Relaxed point defects in TeSO4 (Cc)

Each is one defect in a periodic cell, named by the atoms that it adds and removes. Nearby atoms may have rearranged, and its site needn't be the most stable one. Unless it was free, the lattice is the bulk crystal's, which may come from another functional.

Bi in place of one Te atom (BiO40S10Te9, charge -1), loosely relaxed in r2SCAN:
60
Lattice="-0.6797 -6.1572 7.5817 -0.6797 6.1572 7.5817 -10.0407 0 3.7437" pbc="T T T"
O -0.971 0.616 1.449
O -2.118 -0.635 3.28
Te -2.224 1.329 3.725
O -4.92 -1.586 4.414
S -6.535 -1.557 4.723
O -3.015 3.136 4.95
O -3.248 0.594 5.149
O -8.052 1.219 5.227
Te -3.382 -1.406 5.645
O -2.329 -4.475 6.198
O -5.993 1.641 6.339
S -7.604 1.565 6.608
O -4.247 -3.095 6.738
O -7.948 3.032 6.85
O -4.361 -0.6 7.059
O -9.26 -1.191 7.151
O -1.521 -1.199 7.177
Te -4.443 1.39 7.558
O -7.186 -1.619 8.239
O -3.309 4.589 8.196
S -8.803 -1.55 8.52
S -4.914 4.609 8.512
S -1.085 -1.482 8.582
O -5.202 3.124 8.738
O -9.135 -3.029 8.751
O -1.455 -2.903 8.886
O -5.493 0.605 8.935
O -10.427 1.101 8.972
O -6.572 -4.996 9.073
O -2.687 1.145 9.08
Te -5.62 -1.382 9.437
Te -9.588 4.703 9.443
Te -1.741 4.898 9.379
O -4.464 -4.579 10.102
O -8.382 1.582 10.1
S -9.969 1.482 10.347
S -6.07 -4.612 10.423
S -2.244 1.538 10.466
O -6.368 -3.126 10.628
O -10.343 2.957 10.557
O -2.56 2.982 10.67
O -6.626 -0.6 10.841
O -10.551 5.484 10.83
O -3.811 -1.188 10.928
O -7.693 4.947 10.938
Bi -10.522 -4.607 11.215
Te -6.765 1.397 11.335
O -9.475 -1.655 12.014
O -1.746 -1.623 12.026
S -3.368 -1.561 12.314
O -7.523 3.122 12.54
O -7.836 0.603 12.692
O -5.075 1.191 12.726
Te -7.936 -1.378 13.201
O -10.636 1.591 13.907
S -4.51 1.589 14.101
O -8.951 -0.611 14.605
O -6.092 -1.186 14.735
Te -9.108 1.361 15.104
O -10.097 0.582 16.521

Bi in place of one Te atom (BiO40S10Te9, charge +1), loosely relaxed in r2SCAN:
60
Lattice="-0.6797 -6.1572 7.5817 -0.6797 6.1572 7.5817 -10.0407 0 3.7437" pbc="T T T"
O -1.99 -0.476 3.129
Te -2.242 1.464 3.77
O -4.977 -1.528 4.451
S -6.57 -1.573 4.768
O -3.066 3.141 4.948
O -3.239 0.616 5.109
O -8.518 0.721 5.485
O -9.996 0.76 5.547
Te -3.374 -1.39 5.629
O -6.414 1.405 6.438
O -4.153 -3.103 6.723
O -8.291 2.914 6.754
S -7.854 1.508 6.912
O -1.461 -1.18 6.996
O -4.269 -0.6 7.101
O -9.343 -1.482 7.178
Te -4.456 1.382 7.609
O -3.174 4.659 8.209
O -7.285 -1.54 8.311
S -1.154 -1.473 8.441
S -4.794 4.633 8.458
S -8.867 -1.605 8.602
O -1.484 -2.907 8.683
O -2.659 1.376 8.767
O -5.051 3.14 8.776
O -6.574 -4.908 8.879
O -10.476 1.304 8.923
O -9.085 -3.081 8.957
O -5.428 0.604 9.021
Te -5.658 -1.407 9.484
Te -9.656 4.664 9.517
Te -1.612 4.728 9.486
O -4.543 -4.567 10.086
O -8.462 1.594 10.171
S -6.116 -4.625 10.317
S -2.246 1.588 10.254
S -10.039 1.532 10.358
O -2.483 3.09 10.53
O -6.466 -3.162 10.605
O -10.398 3.013 10.657
O -10.626 5.576 10.819
O -3.822 -1.242 10.859
O -6.625 -0.611 10.911
Bi -10.383 -4.518 10.974
O -7.78 4.918 10.992
Te -6.764 1.432 11.362
O -1.803 -1.617 12.045
O -9.498 -1.546 12.003
S -3.407 -1.544 12.278
O -5.001 1.264 12.64
O -7.492 3.079 12.576
O -7.776 0.604 12.765
Te -7.958 -1.324 13.168
O -2.908 1.693 13.672
O -10.738 1.488 13.859
S -4.422 1.596 14.028
O -5.954 -1.286 14.649
O -8.88 -0.61 14.678
Te -9.043 1.339 15.163
O -10.086 0.582 16.537

C in place of one O atom (CO39S10Te10, charge -2), loosely relaxed in r2SCAN:
60
Lattice="-0.6797 -6.1572 7.5817 -0.6797 6.1572 7.5817 -10.0407 0 3.7437" pbc="T T T"
O -0.95 0.658 1.39
O -1.996 -0.6 3.211
Te -2.142 1.345 3.72
O -4.986 -1.633 4.381
S -6.563 -1.579 4.622
O -3.032 3.109 4.906
O -3.209 0.577 5.105
O -8.257 1.163 5.418
Te -3.362 -1.396 5.636
O -6.082 1.644 6.314
O -2.133 -4.31 6.454
S -7.681 1.552 6.75
O -4.168 -3.041 6.897
O -4.517 -0.568 6.918
O -7.99 3.005 6.975
O -1.876 -1.166 7.146
O -9.181 -1.141 7.142
Te -4.502 1.397 7.464
O -7.085 -1.687 8.169
O -3.19 4.544 8.201
S -8.73 -1.611 8.48
O -9.068 -3.076 8.619
S -4.818 4.618 8.598
S -2.083 -1.573 8.676
O -5.128 3.118 8.727
O -5.459 0.619 8.907
O -2.61 1.301 8.955
O -6.476 -5.02 9.07
C -1.505 -2.952 9.115
O -10.395 0.955 9.07
Te -1.63 4.865 9.324
Te -5.59 -1.382 9.395
Te -9.631 4.8 9.447
O -4.352 -4.57 10.073
O -8.299 1.616 10.052
S -5.976 -4.617 10.4
S -9.94 1.416 10.411
S -2.157 1.602 10.35
O -6.271 -3.129 10.593
O -10.361 2.849 10.597
O -2.418 3.058 10.616
O -6.695 -0.616 10.724
O -7.694 4.942 10.82
O -10.567 5.516 10.85
O -3.996 -1.023 11.139
Te -6.8 1.368 11.268
Te -10.653 -4.323 11.553
O -9.244 -1.958 11.853
O -1.85 -1.533 12.056
S -3.432 -1.551 12.422
O -7.586 3.092 12.417
O -7.811 0.557 12.631
O -4.865 1.242 12.932
Te -7.963 -1.505 13.045
O -10.563 1.609 13.799
S -4.414 1.649 14.283
O -9.074 -0.668 14.431
O -6.039 -1.055 14.912
Te -9.051 1.222 14.98
O -10.063 0.56 16.441

C in place of one O atom (CO39S10Te10), loosely relaxed in r2SCAN:
60
Lattice="-0.6797 -6.1572 7.5817 -0.6797 6.1572 7.5817 -10.0407 0 3.7437" pbc="T T T"
O -0.917 1.285 1.928
Te -1.098 -1.338 2.029
O -2.093 -0.505 3.392
Te -2.34 1.471 4.027
O -4.927 -1.69 4.504
S -6.522 -1.589 4.739
O -8.063 1.18 4.926
O -3.434 0.605 5.276
O -3.117 3.179 5.267
Te -3.371 -1.459 5.785
O -0.675 1.196 5.785
O -1.832 -4.161 5.895
O -6.045 1.566 6.188
S -7.702 1.461 6.361
O -4.006 -3.234 6.715
O -8.037 2.895 6.675
O -9.279 -1.133 7.059
O -4.485 -0.685 7.115
O -1.845 -1.66 7.459
Te -4.583 1.375 7.474
O -7.167 -1.549 8.104
S -8.793 -1.579 8.417
O -3.295 4.613 8.388
O -9.04 -3.053 8.496
O -5.272 3.131 8.625
S -4.97 4.639 8.574
C -1.461 -3.944 8.685
S -2.134 -2.393 8.8
O -5.61 0.64 8.894
O -6.441 -4.997 9.063
O -2.595 1.198 9.097
Te -5.703 -1.341 9.39
Te -9.604 4.892 9.502
O -8.456 1.758 10.146
O -4.434 -4.434 10.267
S -6.088 -4.561 10.429
S -1.985 1.583 10.373
O -6.471 -3.084 10.565
O -2.267 3.132 10.589
O -6.775 -0.554 10.741
S -10.031 1.738 10.719
Te -10.15 -4.284 10.77
O -10.331 3.247 10.83
O -7.651 4.902 10.93
O -3.963 -1.214 11.195
Te -6.872 1.439 11.267
O -9.296 -1.956 11.707
O -1.85 -1.552 12.275
O -7.574 3.087 12.55
S -3.504 -1.504 12.567
O -4.618 1.193 12.61
O -7.823 0.567 12.652
Te -7.997 -1.57 12.91
O -10.459 1.651 13.726
S -4.044 1.553 13.918
O -9.047 -0.731 14.37
O -6.044 -0.998 14.847
Te -8.882 1.144 14.827
O -10.005 0.581 16.288
O -11.134 -0.138 18.418

C in place of one O atom (CO39S10Te10, charge +2), loosely relaxed in r2SCAN:
60
Lattice="-0.6797 -6.1572 7.5817 -0.6797 6.1572 7.5817 -10.0407 0 3.7437" pbc="T T T"
O -0.801 0.571 1.448
O -4.289 1.222 3.183
O -2.09 -0.568 3.349
Te -2.279 1.381 3.909
S -6.549 -0.994 4.327
C -6.659 0.742 4.303
O -5.109 -1.418 4.529
O -2.964 3.071 5.178
O -7.41 -1.505 5.347
O -2.957 0.562 5.466
Te -3.341 -1.396 5.788
S -7.01 1.345 5.883
O -5.612 1.985 6.352
O -1.535 -1.331 6.919
O -4.058 -3.192 6.983
O -4.311 -0.599 7.219
O -9.416 -1.118 7.38
Te -4.261 1.517 7.735
O -7.214 -1.634 8.247
O -3.279 4.629 8.306
S -1.096 -1.593 8.378
O -1.35 -3.042 8.64
S -8.833 -1.624 8.629
O -10.416 1.424 8.646
S -4.906 4.616 8.619
O -9.105 -3.142 8.718
O -5.552 0.65 8.92
O -5.097 3.084 8.87
O -6.833 -5.051 9.343
Te -5.61 -1.292 9.289
Te -9.63 4.695 9.304
O -2.853 0.966 9.443
Te -1.749 4.782 9.552
O -8.405 1.491 9.877
S -10.024 1.492 10.134
O -7.55 4.688 10.547
O -10.295 2.906 10.566
S -6.425 -4.587 10.661
S -2.25 1.557 10.684
O -2.585 3.028 10.731
O -6.647 -0.543 10.776
O -10.535 5.446 10.802
O -6.635 -3.161 10.884
O -3.974 -1.472 10.964
Te -6.891 1.329 11.144
Te -10.671 -4.895 11.226
O -9.528 -1.504 11.81
O -1.865 -1.593 12.012
S -3.467 -1.62 12.362
O -7.94 0.719 12.581
O -4.977 1.298 12.791
Te -8.015 -1.35 13.06
O -8.55 -3.549 13.352
O -2.84 1.491 13.915
O -10.684 1.604 13.944
S -4.522 1.505 14.19
O -9.059 -0.741 14.496
O -6.133 -1.221 14.873
Te -9.154 1.34 15.117
O -10.183 0.509 16.465

C in place of one O atom (CO39S10Te10, charge +4), loosely relaxed in r2SCAN:
60
Lattice="-0.6797 -6.1572 7.5817 -0.6797 6.1572 7.5817 -10.0407 0 3.7437" pbc="T T T"
O -1.13 0.636 1.297
O -2.341 -0.622 3.104
Te -2.297 1.311 3.668
O -7.304 -0.862 3.762
O -5.06 -1.225 4.588
S -6.516 -1.497 4.816
O -3.079 3.092 4.896
O -3.106 0.555 5.21
Te -3.156 -1.412 5.658
O -2.105 -4.486 6.204
C -8.825 2.073 6.345
O -6.221 0.837 6.614
O -4.085 -3.125 6.747
O -1.288 -1.334 6.735
S -7.196 -0.304 6.673
O -0.71 5.528 7.018
O -3.913 -0.658 7.243
O -8.634 2.79 7.205
Te -0.725 -4.806 7.491
O -9.833 -1.177 7.643
Te -4.224 1.295 7.563
O -6.948 -1.222 7.838
O -3.402 4.548 8.03
S -1.021 -1.516 8.277
S -5.046 4.621 8.311
O -5.381 3.173 8.487
O -1.422 -2.951 8.552
O -2.433 1.42 8.605
S -9.252 -1.545 8.911
O -6.666 -4.916 9.066
O -9.08 -2.98 9.085
O -10.377 1.247 9.089
O -5 0.617 9.171
Te -1.958 4.786 9.295
Te -9.615 4.706 9.5
Te -5.271 -1.379 9.564
O -4.536 -4.561 10.112
O -8.235 1.641 10.11
S -2.212 1.573 10.165
S -6.157 -4.522 10.419
S -9.882 1.569 10.433
O -2.665 2.987 10.447
O -6.349 -3.011 10.593
O -10.19 3.062 10.702
O -3.681 -1.273 10.809
O -6.477 -0.544 10.817
Te -6.62 1.419 11.178
O -9.486 -1.546 11.95
O -1.73 -1.759 12.042
S -3.318 -1.649 12.301
O -7.474 3.232 12.586
O -7.634 0.669 12.675
O -4.853 1.216 12.685
Te -7.788 -1.184 13.116
O -10.667 1.664 13.86
S -4.453 1.567 14.079
O -6.104 -1.111 14.467
O -8.877 -0.571 14.561
Te -9.124 1.309 15.144
O -10.213 0.567 16.471

C in place of one O atom (CO39S10Te10, charge -1, atomic moments summing to 0.6 μB), loosely relaxed in r2SCAN:
60
Lattice="-0.6797 -6.1572 7.5817 -0.6797 6.1572 7.5817 -10.0407 0 3.7437" pbc="T T T"
O -0.804 0.816 1.401
O -2.044 -0.483 3.2
Te -2.25 1.424 3.796
O -5.036 -1.685 4.373
S -6.581 -1.641 4.621
O -3.149 3.127 4.984
O -3.256 0.606 5.162
O -8.019 1.135 5.251
Te -3.363 -1.39 5.734
O -5.993 1.762 6.344
O -2.018 -4.22 6.462
S -7.578 1.544 6.627
S -3.614 -4.499 6.711
O -8.011 2.991 6.827
O -4.1 -3.042 6.925
O -4.67 -0.586 6.882
O -0.64 5.409 7.045
O -9.232 -1.23 7.132
O -2.05 -0.794 7.23
Te -4.468 1.315 7.538
O -7.171 -1.727 8.21
O -3.273 4.695 8.195
S -8.789 -1.645 8.489
S -1.89 -1.688 8.619
S -4.89 4.633 8.568
O -9.135 -3.125 8.678
O -5.123 3.14 8.733
O -5.543 0.589 8.922
O -10.404 1.004 9.023
O -6.543 -5.026 9.087
O -2.774 1.186 9.216
Te -1.693 4.956 9.347
Te -5.656 -1.42 9.441
Te -9.653 4.677 9.447
O -4.445 -4.54 10.128
O -8.301 1.552 10.062
S -6.065 -4.629 10.431
S -9.949 1.377 10.393
S -2.213 1.665 10.505
O -6.391 -3.145 10.628
O -10.345 2.813 10.638
O -2.413 3.16 10.592
O -6.744 -0.652 10.776
O -7.78 4.888 10.83
O -3.994 -1.084 11.094
Te -6.805 1.357 11.292
Te -10.422 -4.562 11.351
O -9.344 -1.903 11.857
O -1.867 -1.705 12.026
C -10.495 -2.55 12.144
S -3.441 -1.556 12.404
O -7.622 3.012 12.401
O -7.786 0.522 12.693
O -4.755 1.259 12.946
Te -7.88 -1.459 13.193
O -10.629 1.572 13.867
O -9.023 -0.701 14.487
O -6.126 -1.105 14.828
Te -9.112 1.263 15.049
O -10.116 0.47 16.435

C in place of one O atom (CO39S10Te10, charge +1, atomic moments summing to 0.7 μB), loosely relaxed in r2SCAN:
60
Lattice="-0.6797 -6.1572 7.5817 -0.6797 6.1572 7.5817 -10.0407 0 3.7437" pbc="T T T"
O -0.994 0.642 1.415
O -2.052 -0.63 3.344
Te -2.299 1.332 3.791
O -4.81 -1.647 4.423
S -6.558 -1.513 4.648
O -2.928 3.131 5.123
O -3.331 0.559 5.177
O -8.14 1.636 5.154
O -0.523 1.084 5.362
Te -3.4 -1.424 5.664
O -6.02 1.492 6.266
S -7.625 1.686 6.547
O -4.226 -3.174 6.683
O -9.151 -1.193 6.932
O -7.66 3.159 6.984
O -4.304 -0.655 7.15
Te -0.78 -4.826 7.474
Te -4.499 1.342 7.528
O -7.125 -1.636 8.154
O -3.379 4.634 8.277
O -1.993 -2.853 8.384
S -8.777 -1.464 8.355
O -9.187 -2.895 8.676
O -5.264 3.148 8.714
S -4.962 4.621 8.663
O -5.567 0.625 8.919
O -2.675 1.142 9.044
O -6.67 -4.936 9.118
S -1.46 -1.956 9.457
Te -5.701 -1.339 9.451
Te -1.783 4.774 9.455
O -8.482 1.666 10.141
O -4.55 -4.572 10.186
S -10.089 1.606 10.427
S -2.198 1.561 10.399
S -6.179 -4.561 10.477
O -10.464 3.088 10.507
O -2.549 3.044 10.584
O -6.437 -3.063 10.658
O -1.068 -2.684 10.674
O -6.737 -0.549 10.824
O -7.6 4.939 10.852
O -10.544 5.599 10.869
O -9.88 -1.214 11.057
O -3.569 -1.163 11.113
Te -6.894 1.455 11.323
C -9.685 -1.532 12.162
S -3.342 -1.543 12.528
O -7.551 3.186 12.542
O -7.87 0.663 12.74
O -5.102 1.014 12.836
Te -7.722 -1.302 13.411
O -2.989 1.454 13.841
O -10.639 1.636 13.84
S -4.619 1.492 14.164
O -8.922 -0.54 14.679
O -6.169 -0.992 14.917
Te -9.126 1.433 15.137
O -10.289 0.689 16.444
Te -10.592 -1.377 16.795

C in place of one O atom (CO39S10Te10, charge +3, atomic moments summing to 0.7 μB), loosely relaxed in r2SCAN:
60
Lattice="-0.6797 -6.1572 7.5817 -0.6797 6.1572 7.5817 -10.0407 0 3.7437" pbc="T T T"
O -0.975 0.544 1.477
O -2.095 -0.705 3.296
Te -2.273 1.21 3.688
O -4.993 -1.594 4.335
S -6.601 -1.52 4.621
O -3.375 0.538 5.077
O -3.117 3.216 5.114
O -8.154 1.415 5.216
O -0.529 1.238 5.402
Te -3.504 -1.419 5.605
O -6.041 1.578 6.304
O -2.266 -4.577 6.419
O -4.288 -3.151 6.641
S -7.651 1.621 6.603
O -9.294 -1.191 6.919
O -7.841 3.119 6.937
O -4.378 -0.642 7.076
Te -4.513 1.389 7.538
Te -0.751 -4.771 7.631
O -7.219 -1.574 8.026
O -3.369 4.531 8.249
S -8.842 -1.486 8.34
S -4.925 4.563 8.47
O -9.171 -2.928 8.642
O -5.293 3.113 8.708
O -6.445 -4.868 8.822
O -2.013 -3 8.9
O -5.553 0.601 8.918
O -2.687 1.217 9.088
Te -5.734 -1.396 9.289
Te -1.714 4.653 9.478
Te -9.267 4.911 9.536
S -1.712 -1.767 9.69
O -4.458 -4.577 10.066
O -8.379 1.603 10.083
S -6.09 -4.595 10.263
S -10.002 1.676 10.445
O -6.412 -3.132 10.517
S -2.195 1.514 10.469
O -10.175 3.192 10.598
O -6.801 -0.647 10.693
O -2.407 3.027 10.704
O -7.637 4.98 10.665
O -10.437 5.667 10.853
O -1.397 -2.051 11.107
O -10.143 -1.187 11.082
O -4.075 -1.061 11.161
Te -6.834 1.267 11.225
C -9.84 -1.37 12.178
S -3.57 -1.526 12.444
O -7.675 3.239 12.414
O -7.785 0.588 12.716
O -4.982 0.969 12.887
Te -7.72 -1.382 13.405
O -10.641 1.406 13.962
S -4.596 1.513 14.209
O -5.983 -1.31 14.551
O -8.679 -0.542 14.805
Te -8.977 1.457 15.108
O -9.869 0.714 16.634
